Relaxed structures from a DFT study of these cases:
- tetrakis(dimethylamido)hafnium adsorbed on a full inhibitor layer of diethyl sulfide (bound by Et2S → C2H5S* + C2H5*; 2.7 per nm²) on bare W(110)
- the reaction Hf(NMe2)4 → C8H23HfN4* + H* (by C-H scission; Hf(NMe2)4 = tetrakis(dimethylamido)hafnium) at a full inhibitor layer of diethyl sulfide (bound by Et2S → C2H5S* + C2H5*; 2.7 per nm²) on bare W(110)
- the reaction [C2H5S]* + Hf(NMe2)4 → NMe2* + [C2H5S]Hf(NMe2)3 (Hf(NMe2)4 = tetrakis(dimethylamido)hafnium) at a full inhibitor layer of diethyl sulfide (bound by Et2S → C2H5S* + C2H5*; 2.7 per nm²) on bare W(110)
- the reaction Hf(NMe2)4 → Hf(NMe2)3* + NMe2* (Hf(NMe2)4 = tetrakis(dimethylamido)hafnium) at a full inhibitor layer of diethyl sulfide (bound by Et2S → C2H5S* + C2H5*; 2.7 per nm²) on bare W(110)
- tetrakis(dimethylamido)hafnium adsorbed on a full inhibitor layer of diethyl sulfide (bound by Et2S → C2H5S* + C2H5*; 2.7 per nm²), less one molecule per cell, on bare W(110)
- the reaction Hf(NMe2)4 → C8H23HfN4* + H* (by C-H scission; Hf(NMe2)4 = tetrakis(dimethylamido)hafnium) at a full inhibitor layer of diethyl sulfide (bound by Et2S → C2H5S* + C2H5*; 2.7 per nm²), less one molecule per cell, on bare W(110)
- the reaction Hf(NMe2)4 → Hf(NMe2)3* + NMe2* (Hf(NMe2)4 = tetrakis(dimethylamido)hafnium) at a full inhibitor layer of diethyl sulfide (bound by Et2S → C2H5S* + C2H5*; 2.7 per nm²), less one molecule per cell, on bare W(110)
- the reaction [C2H5S]* + Hf(NMe2)4 → NMe2* + [C2H5S]Hf(NMe2)3 (Hf(NMe2)4 = tetrakis(dimethylamido)hafnium) at a full inhibitor layer of diethyl sulfide (bound by Et2S → C2H5S* + C2H5*; 2.7 per nm²), less one molecule per cell, on bare W(110)

They can include metastable forms and reference structures, such as a clean host or a free molecule. Learned potentials proposed many of the starting structures, and made any amorphous part.

A slab (C12H31NS2W84), relaxed in r2SCAN+rVV10 with the first 42 atoms held:
130
Lattice="12.9382 0 0 -5.9863 11.47 0 0 0 30" pbc="T T F"
W 3.862 0.273 6
W 11.586 0.819 6
W 6.373 1.365 6
W 1.159 1.912 6
W 8.883 2.458 6
W 3.669 3.004 6
W -1.545 3.55 6
W 6.179 4.096 6
W 0.965 4.643 6
W 8.69 5.189 6
W 3.476 5.735 6
W -1.738 6.281 6
W 5.986 6.827 6
W 0.772 7.374 6
W 8.497 7.92 6
W 3.283 8.466 6
W -1.931 9.012 6
W 5.793 9.558 6
W 0.579 10.104 6
W -4.635 10.651 6
W 3.09 11.197 6
W 0 0 8.235
W 7.724 0.546 8.235
W 2.51 1.092 8.235
W 10.235 1.639 8.235
W 5.021 2.185 8.235
W -0.193 2.731 8.235
W 7.531 3.277 8.235
W 2.317 3.823 8.235
W 10.042 4.37 8.235
W 4.828 4.916 8.235
W -0.386 5.462 8.235
W 7.338 6.008 8.235
W 2.124 6.554 8.235
W -3.09 7.101 8.235
W 4.635 7.647 8.235
W -0.579 8.193 8.235
W 7.145 8.739 8.235
W 1.931 9.285 8.235
W -3.283 9.832 8.235
W 4.441 10.378 8.235
W -0.772 10.924 8.235
W 8.873 2.484 10.449
W 3.875 0.287 10.491
W 11.585 0.814 10.463
W 6.371 1.353 10.477
W 1.159 1.902 10.478
W 3.677 2.998 10.491
W -1.541 3.545 10.491
W 6.17 4.098 10.471
W 0.98 4.635 10.459
W 8.701 5.202 10.469
W 3.475 5.749 10.462
W -1.737 6.283 10.474
W 5.977 6.827 10.476
W 0.769 7.372 10.48
W 8.48 7.925 10.452
W 3.273 8.467 10.48
W -1.932 9.013 10.463
W 5.792 9.553 10.483
W 0.583 10.099 10.476
W -4.62 10.647 10.458
W 3.088 11.202 10.483
W 12.929 0.004 12.622
W 7.666 0.575 12.603
W -0.179 2.737 12.64
W 7.549 3.312 12.596
W 2.273 3.835 12.586
W 7.318 6.003 12.626
W -0.531 8.216 12.627
W -3.277 9.779 12.596
W 4.406 10.334 12.65
W 2.499 1.075 12.729
W 10.227 1.666 12.666
W 4.999 2.253 12.737
W 10.019 4.323 12.7
W 4.837 4.877 12.694
W -0.389 5.405 12.669
W 2.121 6.573 12.659
W -3.034 7.118 12.661
W 4.649 7.613 12.67
W 7.147 8.721 12.684
W 1.925 9.303 12.729
W -0.779 10.992 12.679
C -2.534 11.007 14.346
S 11.287 0.346 14.373
S -2.044 5.785 14.424
C 6.386 7.439 14.382
C 1.134 8.025 14.418
N 4.886 3.644 14.512
H 2.409 1.535 14.716
H 6.821 6.435 14.667
H 1.548 7.004 14.685
H 5.288 7.314 14.659
H 0.05 7.939 14.702
H 7.431 9.404 14.685
H 2.347 9.904 14.703
H -2.943 9.994 14.663
H -1.435 10.938 14.651
H 7 3.611 14.877
H 2.764 3.68 14.858
C 2.808 0.595 15.231
C 6.997 8.523 15.261
C 1.79 9.092 15.285
C 6.044 3.665 15.416
C 3.721 3.807 15.39
H 1.942 0.196 15.762
H 3.713 4.813 15.828
H 7.835 8.146 15.848
H 3.532 1.009 15.935
H 2.575 8.671 15.917
H 6.24 8.989 15.896
H 1.056 9.647 15.87
H 6.071 4.592 16.009
H 10.826 2.623 16.113
H 6.004 2.811 16.105
C 11.148 0.507 16.222
H 3.726 3.076 16.21
H 9.524 5.452 16.346
C -2.35 5.678 16.255
H -0.421 2.174 16.351
H 10.114 0.242 16.452
H -2.482 7.82 16.461
C 11.489 1.923 16.628
H -1.764 4.83 16.61
H 5.836 11.232 16.648
H -0.888 7.156 16.842
C -1.963 6.978 16.926
H 11.377 2.055 17.707
H -2.221 6.955 17.987
